Relaxed structures: Pnma PdSi(111) on F-43m BP(110)

2 cells of PdSi(111) on 6 of BP(110), with [1-10] along [1-10]; the film is strained by +0.2% and −2.7% in the plane and +1.1% along its normal. The learned potential PET-MAD placed the film on the substrate, for up to three pairs of terminations. DFT then relaxed up to 6 Å on each side of the interface, with the rest of the substrate held and the rest of the film rigid, and the same atoms of each slab alone.

The interface (84 B, 84 P, 40 Pd and 40 Si atoms), relaxed in r2SCAN+rVV10:
248
Lattice="-6.4021 0 0 -3.201 -13.5809 0 0 0 48" pbc="T T F"
P -6.402 -12.493 6.657
P -3.201 -12.493 6.657
P -6.402 -7.967 6.657
P -3.201 -7.967 6.657
P -6.402 -3.44 6.657
P -3.201 -3.44 6.657
B -8.002 -11.551 7.128
B -4.801 -11.551 7.128
B -8.002 -7.024 7.128
B -4.801 -7.024 7.128
B -4.801 -2.498 7.128
B -1.599 -2.498 7.128
B -6.402 -13.577 8.375
B -3.201 -13.577 8.375
P -8.002 -10.154 8.398
P -4.801 -10.154 8.398
B -6.402 -9.05 8.375
B -3.201 -9.05 8.375
P -4.801 -5.627 8.398
P -1.6 -5.627 8.398
B -6.402 -4.523 8.375
B -3.201 -4.523 8.375
P -4.801 -1.1 8.398
P -1.6 -1.1 8.398
P -6.401 -12.453 9.995
P -3.2 -12.453 9.995
B -8.002 -11.319 10.008
B -4.801 -11.319 10.008
P -6.401 -7.926 9.995
P -3.2 -7.926 9.995
B -8.002 -6.792 10.008
B -4.801 -6.792 10.008
P -6.401 -3.399 9.995
P -3.2 -3.399 9.995
B -4.801 -2.265 10.008
B -1.6 -2.265 10.008
P -8.003 -10.186 11.602
P -4.802 -10.186 11.602
B -6.402 -9.054 11.602
B -3.201 -9.054 11.602
P -4.802 -5.659 11.602
P -1.601 -5.659 11.602
B -6.402 -4.527 11.602
B -3.201 -4.527 11.602
P -4.802 -1.132 11.602
P -1.601 -1.132 11.602
B -3.201 0 11.602
B 0 0 11.602
P -6.402 -12.449 13.202
P -3.201 -12.449 13.202
B -8.003 -11.317 13.202
B -4.802 -11.317 13.202
P -6.402 -7.922 13.202
P -3.201 -7.922 13.202
B -4.802 -6.79 13.202
B -1.601 -6.79 13.202
P -6.402 -3.395 13.202
P -3.201 -3.395 13.202
B -4.802 -2.264 13.202
B -1.601 -2.264 13.202
P -8.003 -10.186 14.803
P -4.802 -10.186 14.803
B -6.402 -9.054 14.803
B -3.201 -9.054 14.803
P -4.802 -5.659 14.803
P -1.601 -5.659 14.803
B -6.402 -4.527 14.803
B -3.201 -4.527 14.803
P -4.802 -1.132 14.803
P -1.601 -1.132 14.803
B -3.201 0 14.803
B 0 0 14.803
P -6.402 -12.449 16.403
P -3.201 -12.449 16.403
B -8.003 -11.317 16.403
B -4.802 -11.317 16.403
P -6.402 -7.922 16.403
P -3.201 -7.922 16.403
B -4.802 -6.79 16.403
B -1.601 -6.79 16.403
P -6.402 -3.395 16.403
P -3.201 -3.395 16.403
B -4.802 -2.264 16.403
B -1.601 -2.264 16.403
P -8.003 -10.186 18.004
P -4.802 -10.186 18.004
B -6.402 -9.054 18.004
B -3.201 -9.054 18.004
P -4.802 -5.659 18.004
P -1.601 -5.659 18.004
B -6.402 -4.527 18.004
B -3.201 -4.527 18.004
P -4.802 -1.132 18.004
P -1.601 -1.132 18.004
B -3.201 0 18.004
B 0 0 18.004
P -6.402 -12.449 19.605
P -3.201 -12.449 19.605
B -8.003 -11.317 19.605
B -4.802 -11.317 19.605
P -6.402 -7.922 19.605
P -3.201 -7.922 19.605
B -4.802 -6.79 19.605
B -1.601 -6.79 19.605
P -6.402 -3.395 19.605
P -3.201 -3.395 19.605
B -4.802 -2.264 19.605
B -1.601 -2.264 19.605
P -8.003 -10.186 21.205
P -4.802 -10.186 21.205
B -6.402 -9.054 21.205
B -3.201 -9.054 21.205
P -4.802 -5.659 21.205
P -1.601 -5.659 21.205
B -6.402 -4.527 21.205
B -3.201 -4.527 21.205
P -4.802 -1.132 21.205
P -1.601 -1.132 21.205
B -3.201 0 21.205
B 0 0 21.205
P -6.403 -12.443 22.8
P -3.203 -12.445 22.809
B -8.004 -11.316 22.802
B -4.803 -11.312 22.799
P -6.406 -7.92 22.813
P -3.201 -7.917 22.805
B -4.805 -6.79 22.811
B -1.601 -6.784 22.814
P -6.401 -3.395 22.807
P -3.204 -3.399 22.809
B -4.801 -2.264 22.805
B -1.602 -2.267 22.796
B -6.404 -13.573 24.394
P -8.008 -10.182 24.4
P -4.802 -10.173 24.393
B -6.413 -9.05 24.416
B -3.199 -9.047 24.398
P -4.81 -5.662 24.424
P -1.597 -5.646 24.427
B -6.397 -4.515 24.418
B -3.209 -4.53 24.419
P -4.798 -1.121 24.4
P -1.606 -1.129 24.384
B -6.402 -0.006 24.411
P -6.396 -12.429 25.991
P -3.205 -12.438 26.018
B -8.011 -11.323 25.99
B -4.791 -11.34 25.954
P -6.42 -7.936 26.044
P -3.195 -7.91 25.996
B -4.809 -6.835 26.01
B -1.608 -6.798 26.027
P -6.39 -3.356 26.015
P -3.221 -3.378 26.009
B -1.613 -2.279 25.954
B -4.79 -2.239 26.001
P -4.769 -10.191 27.495
B -6.391 -4.522 27.543
P -1.612 -1.119 27.502
B -6.38 -13.52 27.594
P -8.037 -10.186 27.581
B -6.389 -9.147 27.574
B -3.205 -9.029 27.562
P -4.846 -5.68 27.578
P -1.625 -5.559 27.564
B -3.259 -4.522 27.576
P -4.774 -1.045 27.568
B -0.007 -0.029 27.569
Si -6.1 -12.569 29.454
Si -8.425 -11.447 29.501
Si -6.03 -8.726 29.508
Si -3.429 -8.323 29.507
Si -3.776 -4.073 29.506
Si -1.225 -2.006 29.526
Pd -6.112 -3.825 29.708
Pd -4.446 -10.743 29.776
Si -7.556 -5.769 29.779
Si -5.017 -1.611 29.769
Pd -3.473 -13.325 29.878
Pd -5.087 -6.458 29.852
Pd -7.787 -7.835 30.905
Pd -2.902 -1.008 30.939
Pd -2.071 -3.776 31.136
Pd -6.864 -10.532 31.158
Si -4.47 -10.012 32.007
Si -6.04 -3.249 32.059
Pd -2.775 -11.756 32.208
Pd -4.342 -4.985 32.237
Si -6.841 -12.679 32.345
Si -5.949 -6.825 32.273
Si -1.151 -0.01 32.321
Si -2.037 -5.926 32.36
Pd -5.254 -0.922 32.545
Pd -3.67 -7.726 32.578
Si -8.374 -9.462 32.72
Si -3.566 -2.664 32.75
Pd -5.996 -8.975 33.549
Pd -1.2 -2.191 33.536
Pd -5.135 -11.701 33.846
Pd -6.734 -4.921 33.838
Si -2.737 -11.21 34.607
Si -4.337 -4.419 34.607
Pd -7.497 -12.982 34.841
Pd -2.696 -6.191 34.841
Si -4.292 -8.019 35.011
Si -6.718 -7.069 35.002
Si -5.893 -1.229 35.011
Si -1.917 -0.278 35.002
Pd -8.314 -8.898 35.175
Pd -3.513 -2.108 35.175
Si -6.669 -10.671 35.407
Si -1.868 -3.881 35.407
Pd -4.279 -10.204 36.171
Pd -5.879 -3.414 36.171
Pd -3.429 -12.9 36.473
Pd -5.029 -6.11 36.473
Si -7.466 -12.407 37.245
Si -2.665 -5.617 37.245
Pd -7.403 -7.375 37.478
Pd -2.602 -0.585 37.478
Si -5.074 -8.294 37.596
Si -6.674 -1.503 37.596
Si -2.6 -9.21 37.678
Si -4.2 -2.42 37.678
Pd -6.659 -10.118 37.787
Pd -1.857 -3.328 37.787
Si -4.968 -11.863 38.011
Si -6.569 -5.073 38.011
Pd -9.021 -11.356 38.793
Pd -4.22 -4.566 38.793
Pd -3.405 -7.267 38.972
Pd -5.005 -0.477 38.972
Si -5.797 -13.558 39.952
Pd -5.706 -8.502 39.98
Si -7.397 -6.768 39.952
Pd -0.905 -1.711 39.98
Si -3.458 -9.438 40.225
Si -5.058 -2.648 40.225
Pd -5.034 -11.24 40.295
Pd -6.635 -4.449 40.295
Si -7.312 -10.288 40.362
Si -2.511 -3.497 40.362
Si -3.36 -13.04 40.692
Si -4.96 -6.249 40.692
Pd -7.525 -12.454 41.173
Pd -2.723 -5.664 41.173
Pd -8.206 -8.419 41.453
Pd -3.405 -1.629 41.453

The strained slab of Pnma PdSi(111) alone (40 Pd and 40 Si atoms), relaxed in r2SCAN+rVV10:
80
Lattice="-6.4021 0 0 -3.201 -13.5809 0 0 0 25.6" pbc="T T F"
Si -5.991 -8.894 6.766
Si -1.19 -2.104 6.766
Si -6.178 -12.347 7.038
Si -8.539 -11.707 7.021
Si -1.377 -5.556 7.038
Si -3.737 -4.917 7.021
Pd -4.361 -10.681 7.09
Pd -5.962 -3.89 7.09
Pd -3.764 -13.407 7.315
Pd -5.364 -6.617 7.315
Si -3.578 -8.319 7.366
Si -5.179 -1.529 7.366
Pd -7.768 -7.758 8.192
Pd -2.966 -0.968 8.192
Pd -6.834 -10.435 8.603
Pd -2.032 -3.644 8.603
Si -4.499 -9.949 9.335
Si -6.099 -3.158 9.335
Si -6.871 -12.637 9.64
Pd -2.816 -11.722 9.58
Si -2.069 -5.846 9.64
Pd -4.417 -4.931 9.58
Si -4.418 -13.569 9.673
Si -6.019 -6.779 9.673
Pd -3.669 -7.661 9.926
Pd -5.269 -0.87 9.926
Si -8.392 -9.386 10.073
Si -3.591 -2.596 10.073
Pd -6.035 -8.922 10.928
Pd -1.233 -2.131 10.928
Pd -5.18 -11.646 11.172
Pd -6.78 -4.855 11.172
Si -2.785 -11.137 11.955
Si -4.385 -4.346 11.955
Pd -7.545 -12.909 12.19
Pd -2.744 -6.118 12.19
Si -4.34 -7.946 12.359
Si -6.766 -6.995 12.351
Si -5.941 -1.156 12.359
Si -1.964 -0.205 12.351
Pd -8.362 -8.825 12.524
Pd -3.561 -2.035 12.524
Si -6.717 -10.598 12.756
Si -1.916 -3.808 12.756
Pd -4.327 -10.131 13.52
Pd -5.927 -3.341 13.52
Pd -3.477 -12.827 13.822
Pd -5.077 -6.037 13.822
Si -7.514 -12.334 14.593
Si -2.713 -5.544 14.593
Pd -7.451 -7.303 14.827
Pd -2.65 -0.512 14.827
Si -5.122 -8.221 14.945
Si -6.722 -1.43 14.945
Si -2.648 -9.137 15.027
Si -4.248 -2.347 15.027
Pd -6.707 -10.045 15.136
Pd -1.905 -3.255 15.136
Si -5.016 -11.79 15.36
Si -6.617 -5 15.36
Pd -2.667 -11.283 16.141
Pd -4.268 -4.493 16.141
Pd -3.453 -7.194 16.32
Pd -5.053 -0.404 16.32
Si -5.845 -13.485 17.3
Pd -5.754 -8.429 17.329
Si -7.445 -6.695 17.3
Pd -0.953 -1.638 17.329
Pd -5.082 -11.167 17.644
Si -3.506 -9.366 17.574
Pd -6.683 -4.377 17.644
Si -5.106 -2.575 17.574
Si -7.36 -10.215 17.711
Si -2.559 -3.424 17.711
Si -3.408 -12.966 18.041
Si -5.008 -6.176 18.041
Pd -7.573 -12.381 18.521
Pd -2.771 -5.591 18.521
Pd -8.254 -8.346 18.802
Pd -3.452 -1.556 18.802

The interface (84 B, 84 P, 40 Pd and 40 Si atoms), relaxed in r2SCAN+rVV10:
248
Lattice="-6.4021 0 0 -3.201 -13.5809 0 0 0 48" pbc="T T F"
P -6.402 -12.493 6.722
P -3.201 -12.493 6.722
P -6.402 -7.967 6.722
P -3.201 -7.967 6.722
P -6.402 -3.44 6.722
P -3.201 -3.44 6.722
B -8.002 -11.551 7.193
B -4.801 -11.551 7.193
B -8.002 -7.024 7.193
B -4.801 -7.024 7.193
B -4.801 -2.498 7.193
B -1.599 -2.498 7.193
B -6.402 -13.577 8.441
B -3.201 -13.577 8.441
B -6.402 -9.05 8.441
B -3.201 -9.05 8.441
B -6.402 -4.523 8.441
B -3.201 -4.523 8.441
P -8.002 -10.154 8.463
P -4.801 -10.154 8.463
P -4.801 -5.627 8.463
P -1.6 -5.627 8.463
P -4.801 -1.1 8.463
P -1.6 -1.1 8.463
P -6.401 -12.453 10.061
P -3.2 -12.453 10.061
B -8.002 -11.319 10.074
B -4.801 -11.319 10.074
P -6.401 -7.926 10.061
P -3.2 -7.926 10.061
B -8.002 -6.792 10.074
B -4.801 -6.792 10.074
P -6.401 -3.399 10.061
P -3.2 -3.399 10.061
B -4.801 -2.265 10.074
B -1.6 -2.265 10.074
P -8.003 -10.186 11.668
P -4.802 -10.186 11.668
B -6.402 -9.054 11.668
B -3.201 -9.054 11.668
P -4.802 -5.659 11.668
P -1.601 -5.659 11.668
B -6.402 -4.527 11.668
B -3.201 -4.527 11.668
P -4.802 -1.132 11.668
P -1.601 -1.132 11.668
B -3.201 0 11.668
B 0 0 11.668
P -6.402 -12.449 13.268
P -3.201 -12.449 13.268
B -8.003 -11.317 13.268
B -4.802 -11.317 13.268
P -6.402 -7.922 13.268
P -3.201 -7.922 13.268
B -4.802 -6.79 13.268
B -1.601 -6.79 13.268
P -6.402 -3.395 13.268
P -3.201 -3.395 13.268
B -4.802 -2.264 13.268
B -1.601 -2.264 13.268
P -8.003 -10.186 14.868
P -4.802 -10.186 14.868
B -6.402 -9.054 14.868
B -3.201 -9.054 14.868
P -4.802 -5.659 14.868
P -1.601 -5.659 14.868
B -6.402 -4.527 14.868
B -3.201 -4.527 14.868
P -4.802 -1.132 14.868
P -1.601 -1.132 14.868
B -3.201 0 14.868
B 0 0 14.868
P -6.402 -12.449 16.469
P -3.201 -12.449 16.469
B -8.003 -11.317 16.469
B -4.802 -11.317 16.469
P -6.402 -7.922 16.469
P -3.201 -7.922 16.469
B -4.802 -6.79 16.469
B -1.601 -6.79 16.469
P -6.402 -3.395 16.469
P -3.201 -3.395 16.469
B -4.802 -2.264 16.469
B -1.601 -2.264 16.469
P -8.003 -10.186 18.07
P -4.802 -10.186 18.07
B -6.402 -9.054 18.07
B -3.201 -9.054 18.07
P -4.802 -5.659 18.07
P -1.601 -5.659 18.07
B -6.402 -4.527 18.07
B -3.201 -4.527 18.07
P -4.802 -1.132 18.07
P -1.601 -1.132 18.07
B -3.201 0 18.07
B 0 0 18.07
P -6.402 -12.449 19.67
P -3.201 -12.449 19.67
B -8.003 -11.317 19.67
B -4.802 -11.317 19.67
P -6.402 -7.922 19.67
P -3.201 -7.922 19.67
B -4.802 -6.79 19.67
B -1.601 -6.79 19.67
P -6.402 -3.395 19.67
P -3.201 -3.395 19.67
B -4.802 -2.264 19.67
B -1.601 -2.264 19.67
P -8.003 -10.186 21.271
P -4.802 -10.186 21.271
B -6.402 -9.054 21.271
B -3.201 -9.054 21.271
P -4.802 -5.659 21.271
P -1.601 -5.659 21.271
B -6.402 -4.527 21.271
B -3.201 -4.527 21.271
P -4.802 -1.132 21.271
P -1.601 -1.132 21.271
B -3.201 0 21.271
B 0 0 21.271
P -6.406 -12.456 22.875
P -3.205 -12.451 22.874
B -8.004 -11.324 22.861
B -4.807 -11.323 22.878
P -6.405 -7.914 22.863
P -3.207 -7.915 22.86
B -4.806 -6.785 22.866
B -1.607 -6.786 22.861
P -6.405 -3.397 22.883
P -3.208 -3.393 22.889
B -4.807 -2.259 22.879
B -1.605 -2.265 22.871
P -8.004 -10.175 24.435
B -3.206 -9.064 24.437
B -6.405 -13.578 24.493
B -3.211 -13.575 24.487
P -4.807 -10.172 24.474
B -6.408 -9.049 24.451
P -4.809 -5.665 24.48
P -1.615 -5.653 24.461
B -6.414 -4.531 24.49
B -3.22 -4.527 24.503
P -4.815 -1.132 24.493
P -1.611 -1.136 24.475
B -7.994 -11.29 26.021
P -3.196 -7.956 26.04
P -6.405 -7.92 26.046
B -4.794 -6.843 26.042
B -1.621 -6.829 26.006
P -6.402 -12.391 26.081
P -3.196 -12.382 26.06
B -4.791 -11.279 26.102
P -6.441 -3.425 26.122
B -4.85 -2.293 26.088
B -1.633 -2.308 26.063
P -3.24 -3.403 26.151
P -1.667 -1.01 27.484
B -6.452 -13.556 27.604
B -3.248 -13.49 27.628
P -7.937 -10.186 27.614
B -3.127 -9.068 27.633
B -6.369 -9.034 27.621
P -4.821 -5.739 27.647
P -1.668 -5.725 27.613
B -6.428 -4.652 27.638
P -4.832 -1.056 27.595
P -4.757 -10.12 27.727
B -3.26 -4.601 27.703
Pd -2.126 -7.691 29.161
Pd -0.52 -1.224 29.423
Si -3.469 -12.379 29.581
Si -7.687 -11.451 29.56
Si -6.198 -8.374 29.559
Si -6.222 -4.5 29.66
Si -4.503 -1.696 29.766
Pd -6.183 -13.319 29.866
Pd -4.667 -6.593 29.87
Pd -5.174 -10.748 30.052
Si -1.963 -5.483 30.078
Pd -3.758 -3.98 30.066
Si -3.705 -8.898 30.389
Si -2.188 -2.276 30.515
Pd -7.667 -9.577 31.147
Pd -6.049 -2.805 31.383
Pd -6.946 -6.846 31.505
Pd -5.325 -0.018 31.452
Si -4.567 -7.24 32.224
Si -2.964 -0.435 32.231
Pd -4.424 -12.327 32.434
Pd -2.831 -5.527 32.493
Si -8.471 -11.445 32.612
Si -5.995 -10.512 32.579
Si -6.871 -4.688 32.697
Si -4.368 -3.723 32.742
Pd -3.645 -9.583 32.79
Pd -2.043 -2.779 32.889
Si -1.991 -7.87 33.051
Si -0.374 -1.009 33.059
Pd -6.015 -8.366 33.815
Pd -4.419 -1.514 33.848
Pd -6.741 -12.375 34.146
Pd -5.135 -5.628 34.167
Si -4.36 -12.872 34.909
Si -2.76 -6.081 34.909
Pd -2.719 -11.1 35.143
Pd -1.118 -4.309 35.143
Si -6.741 -10.223 35.304
Si -4.315 -9.272 35.313
Si -5.141 -3.432 35.304
Si -2.715 -2.481 35.313
Pd -8.337 -8.393 35.477
Pd -6.737 -1.602 35.477
Si -8.293 -13.41 35.71
Si -6.692 -6.62 35.71
Pd -4.311 -7.118 36.471
Pd -2.711 -0.327 36.471
Pd -5.067 -11.189 36.751
Pd -3.467 -4.399 36.751
Si -9.103 -11.7 37.536
Si -7.502 -4.91 37.536
Pd -7.448 -9.946 37.723
Pd -5.848 -3.156 37.723
Si -5.112 -9.033 37.939
Si -3.511 -2.243 37.939
Si -2.63 -8.12 37.991
Si -1.03 -1.33 37.991
Pd -6.686 -7.216 38.094
Pd -5.085 -0.426 38.094
Si -6.615 -12.229 38.321
Si -5.015 -5.439 38.321
Pd -4.286 -12.728 38.997
Pd -2.686 -5.937 38.997
Pd -3.404 -10.029 39.319
Pd -1.803 -3.239 39.319
Si -7.447 -10.56 40.219
Si -5.846 -3.769 40.219
Pd -5.736 -8.876 40.363
Pd -4.135 -2.086 40.363
Pd -6.672 -12.92 40.58
Si -3.357 -7.863 40.551
Pd -5.071 -6.13 40.58
Si -1.756 -1.072 40.551
Si -7.435 -7.232 40.72
Si -5.835 -0.442 40.72
Si -5.017 -11.156 40.961
Si -3.417 -4.366 40.961
Pd -9.16 -11.775 41.362
Pd -7.56 -4.984 41.362

The strained slab of Pnma PdSi(111) alone (40 Pd and 40 Si atoms), relaxed in r2SCAN+rVV10:
80
Lattice="-6.4021 0 0 -3.201 -13.5809 0 0 0 25.6" pbc="T T F"
Pd -2.017 -7.757 6.72
Pd -0.416 -0.967 6.72
Si -6.156 -8.362 7.088
Si -4.555 -1.571 7.088
Si -3.795 -12.293 7.306
Si -2.195 -5.502 7.306
Pd -6.104 -13.377 7.532
Si -7.857 -11.676 7.52
Pd -4.503 -6.586 7.532
Si -6.257 -4.886 7.52
Pd -5.467 -10.64 7.708
Pd -3.867 -3.85 7.709
Si -3.732 -8.963 7.82
Si -2.131 -2.173 7.82
Pd -7.803 -9.527 8.752
Pd -6.202 -2.736 8.752
Pd -6.882 -6.808 9.067
Pd -5.281 -0.018 9.067
Si -4.575 -7.286 9.781
Si -2.975 -0.495 9.781
Pd -4.487 -12.325 9.984
Pd -2.886 -5.534 9.984
Si -8.555 -11.418 10.127
Si -6.06 -10.488 10.134
Si -6.955 -4.628 10.127
Si -4.46 -3.697 10.135
Pd -3.734 -9.578 10.351
Pd -2.134 -2.787 10.351
Si -2.057 -7.839 10.544
Si -0.457 -1.048 10.544
Pd -6.098 -8.334 11.365
Pd -4.498 -1.544 11.365
Pd -6.846 -12.392 11.628
Pd -5.246 -5.601 11.628
Si -4.458 -12.898 12.4
Si -2.858 -6.107 12.4
Pd -2.817 -11.126 12.634
Pd -1.216 -4.335 12.634
Si -6.839 -10.248 12.795
Si -4.413 -9.298 12.804
Si -5.238 -3.458 12.795
Si -2.812 -2.507 12.804
Pd -2.033 -8.419 12.969
Pd -0.433 -1.628 12.969
Si -8.391 -13.436 13.201
Si -6.79 -6.646 13.201
Pd -4.409 -7.144 13.962
Pd -2.808 -0.353 13.962
Pd -5.165 -11.215 14.242
Pd -3.565 -4.425 14.242
Si -2.798 -11.726 15.028
Si -1.198 -4.935 15.028
Pd -7.546 -9.972 15.214
Pd -5.946 -3.182 15.214
Si -5.21 -9.059 15.431
Si -3.609 -2.269 15.431
Si -2.728 -8.146 15.482
Si -1.127 -1.356 15.482
Pd -6.784 -7.242 15.586
Pd -5.183 -0.452 15.586
Si -6.713 -12.255 15.812
Si -5.113 -5.465 15.812
Pd -4.384 -12.754 16.488
Pd -2.784 -5.963 16.488
Pd -3.501 -10.055 16.81
Pd -1.901 -3.265 16.81
Si -7.545 -10.586 17.71
Si -5.944 -3.795 17.71
Pd -5.833 -8.902 17.854
Pd -4.233 -2.112 17.854
Si -3.454 -7.889 18.043
Si -1.854 -1.098 18.043
Pd -6.769 -12.946 18.071
Pd -5.169 -6.156 18.071
Si -7.533 -7.258 18.212
Si -5.932 -0.467 18.212
Si -5.115 -11.182 18.452
Si -3.515 -4.392 18.452
Pd -2.856 -11.801 18.854
Pd -1.256 -5.01 18.854

The interface (84 B, 84 P, 40 Pd and 40 Si atoms), relaxed in r2SCAN+rVV10:
248
Lattice="-6.4021 0 0 -3.201 -13.5809 0 0 0 48" pbc="T T F"
P -6.402 -12.493 6.776
P -3.201 -12.493 6.776
P -6.402 -7.967 6.776
P -3.201 -7.967 6.776
P -6.402 -3.44 6.776
P -3.201 -3.44 6.776
B -8.002 -11.551 7.247
B -4.801 -11.551 7.247
B -8.002 -7.024 7.247
B -4.801 -7.024 7.247
B -4.801 -2.498 7.247
B -1.599 -2.498 7.247
B -6.402 -13.577 8.494
B -3.201 -13.577 8.494
P -8.002 -10.154 8.517
P -4.801 -10.154 8.517
B -6.402 -9.05 8.494
B -3.201 -9.05 8.494
P -4.801 -5.627 8.517
P -1.6 -5.627 8.517
B -6.402 -4.523 8.494
B -3.201 -4.523 8.494
P -4.801 -1.1 8.517
P -1.6 -1.1 8.517
P -6.401 -12.453 10.115
P -3.2 -12.453 10.115
B -8.002 -11.319 10.128
B -4.801 -11.319 10.128
P -6.401 -7.926 10.115
P -3.2 -7.926 10.115
B -8.002 -6.792 10.128
B -4.801 -6.792 10.128
P -6.401 -3.399 10.115
P -3.2 -3.399 10.115
B -4.801 -2.265 10.128
B -1.6 -2.265 10.128
P -8.003 -10.186 11.721
P -4.802 -10.186 11.721
B -6.402 -9.054 11.721
B -3.201 -9.054 11.721
P -4.802 -5.659 11.721
P -1.601 -5.659 11.721
B -6.402 -4.527 11.721
B -3.201 -4.527 11.721
P -4.802 -1.132 11.721
P -1.601 -1.132 11.721
B -3.201 0 11.721
B 0 0 11.721
P -6.402 -12.449 13.322
P -3.201 -12.449 13.322
B -8.003 -11.317 13.322
B -4.802 -11.317 13.322
P -6.402 -7.922 13.322
P -3.201 -7.922 13.322
B -4.802 -6.79 13.322
B -1.601 -6.79 13.322
P -6.402 -3.395 13.322
P -3.201 -3.395 13.322
B -4.802 -2.264 13.322
B -1.601 -2.264 13.322
P -8.003 -10.186 14.922
P -4.802 -10.186 14.922
B -6.402 -9.054 14.922
B -3.201 -9.054 14.922
P -4.802 -5.659 14.922
P -1.601 -5.659 14.922
B -6.402 -4.527 14.922
B -3.201 -4.527 14.922
P -4.802 -1.132 14.922
P -1.601 -1.132 14.922
B -3.201 0 14.922
B 0 0 14.922
P -6.402 -12.449 16.523
P -3.201 -12.449 16.523
B -8.003 -11.317 16.523
B -4.802 -11.317 16.523
P -6.402 -7.922 16.523
P -3.201 -7.922 16.523
B -4.802 -6.79 16.523
B -1.601 -6.79 16.523
P -6.402 -3.395 16.523
P -3.201 -3.395 16.523
B -4.802 -2.264 16.523
B -1.601 -2.264 16.523
P -8.003 -10.186 18.123
P -4.802 -10.186 18.123
B -6.402 -9.054 18.123
B -3.201 -9.054 18.123
P -4.802 -5.659 18.123
P -1.601 -5.659 18.123
B -6.402 -4.527 18.123
B -3.201 -4.527 18.123
P -4.802 -1.132 18.123
P -1.601 -1.132 18.123
B -3.201 0 18.123
B 0 0 18.123
P -6.402 -12.449 19.724
P -3.201 -12.449 19.724
B -8.003 -11.317 19.724
B -4.802 -11.317 19.724
P -6.402 -7.922 19.724
P -3.201 -7.922 19.724
B -4.802 -6.79 19.724
B -1.601 -6.79 19.724
P -6.402 -3.395 19.724
P -3.201 -3.395 19.724
B -4.802 -2.264 19.724
B -1.601 -2.264 19.724
P -8.003 -10.186 21.324
P -4.802 -10.186 21.324
B -6.402 -9.054 21.324
B -3.201 -9.054 21.324
P -4.802 -5.659 21.324
P -1.601 -5.659 21.324
B -6.402 -4.527 21.324
B -3.201 -4.527 21.324
P -4.802 -1.132 21.324
P -1.601 -1.132 21.324
B -3.201 0 21.324
B 0 0 21.324
P -6.402 -12.459 22.931
P -3.203 -12.454 22.919
B -8.002 -11.326 22.906
B -4.806 -11.328 22.931
P -6.401 -7.913 22.921
P -3.205 -7.917 22.916
B -4.803 -6.784 22.929
B -1.601 -6.789 22.907
P -6.399 -3.395 22.935
P -3.204 -3.401 22.948
B -4.8 -2.26 22.932
B -1.601 -2.268 22.933
B -3.209 -13.575 24.527
P -7.996 -10.177 24.478
P -4.817 -10.181 24.528
B -6.404 -9.054 24.506
B -3.217 -9.076 24.488
P -1.6 -5.666 24.503
B -6.403 -4.53 24.542
P -4.797 -1.133 24.544
P -1.596 -1.136 24.54
B -3.189 0 24.549
P -4.807 -5.668 24.559
B -3.195 -4.538 24.567
B -7.989 -11.319 26.025
B -1.622 -6.86 26.024
P -6.388 -12.42 26.146
P -3.199 -12.35 26.074
P -6.444 -7.975 26.143
P -3.213 -7.958 26.089
B -4.825 -6.868 26.132
B -4.772 -2.31 26.14
B -4.809 -11.254 26.177
P -6.403 -3.394 26.177
P -3.172 -3.413 26.21
B -1.584 -2.275 26.161
B -9.505 -13.535 27.519
B -3.156 -9.1 27.635
P -1.676 -5.798 27.639
B -6.461 -4.717 27.564
P -4.747 -1.056 27.6
P -1.523 -1.001 27.629
P -8.06 -10.31 27.673
P -4.79 -5.66 27.699
B -6.346 -13.544 27.766
B -6.513 -9.116 27.76
B -3.194 -4.596 27.767
P -4.822 -10.104 27.868
Pd -8.061 -7.869 29.129
Pd -8.712 -11.934 29.366
Pd -6.299 -1.174 29.375
Si -6.423 -12.688 29.654
Pd -6.949 -5.25 29.683
Si -4.673 -5.953 29.971
Pd -4.811 -10.876 30.164
Si -6.252 -8.96 30.218
Pd -3.084 -4.091 30.189
Si -2.377 -9.859 30.419
Si -0.745 -3.102 30.414
Si -4.55 -2.285 30.422
Pd -3.956 -8.128 30.724
Pd -2.311 -1.308 30.716
Si -3.902 -13.04 30.861
Si -2.287 -6.353 30.912
Pd -4.679 -0.062 31.548
Pd -6.267 -6.939 31.691
Pd -7.07 -10.884 31.812
Pd -5.415 -4.16 31.888
Si -4.714 -11.364 32.614
Si -3.075 -4.604 32.666
Pd -2.966 -9.679 32.95
Pd -1.363 -2.896 32.936
Si -5.421 -1.984 33.036
Si -2.964 -1.024 33.046
Si -7.024 -8.813 33.06
Si -4.558 -7.849 33.123
Pd -2.209 -6.945 33.294
Pd -0.594 -0.12 33.272
Si -8.509 -11.987 33.425
Si -6.922 -5.202 33.476
Pd -6.175 -12.448 34.225
Pd -4.574 -5.657 34.255
Pd -5.313 -9.744 34.557
Pd -3.713 -2.954 34.557
Si -2.915 -10.208 35.328
Si -1.315 -3.418 35.328
Pd -7.676 -8.436 35.562
Pd -6.075 -1.646 35.562
Si -4.471 -13.399 35.731
Si -5.296 -7.559 35.723
Si -2.87 -6.608 35.731
Si -3.696 -0.769 35.723
Pd -8.493 -12.52 35.896
Pd -6.892 -5.73 35.896
Si -6.848 -10.747 36.128
Si -5.247 -3.956 36.128
Pd -4.463 -11.252 36.896
Pd -2.862 -4.461 36.896
Pd -3.625 -8.539 37.156
Pd -2.024 -1.748 37.156
Si -7.667 -9.022 37.985
Si -6.067 -2.232 37.985
Pd -6.015 -7.28 38.097
Pd -4.415 -0.49 38.097
Si -5.234 -13.19 38.391
Si -9.207 -12.271 38.446
Si -3.634 -6.4 38.391
Si -7.607 -5.48 38.446
Pd -6.84 -11.355 38.487
Pd -5.24 -4.564 38.487
Si -5.179 -9.563 38.731
Si -3.579 -2.773 38.731
Pd -2.821 -10.062 39.437
Pd -1.221 -3.272 39.437
Pd -1.896 -7.395 39.902
Pd -0.295 -0.604 39.902
Si -6.045 -7.905 40.604
Si -4.444 -1.115 40.604
Pd -5.892 -13.015 40.754
Pd -4.291 -6.225 40.754
Si -3.492 -11.96 41.021
Si -7.552 -11.317 41.025
Pd -5.293 -10.262 40.989
Si -1.892 -5.17 41.021
Si -5.951 -4.526 41.025
Pd -3.692 -3.472 40.989
Si -3.647 -8.499 41.289
Si -2.046 -1.709 41.289
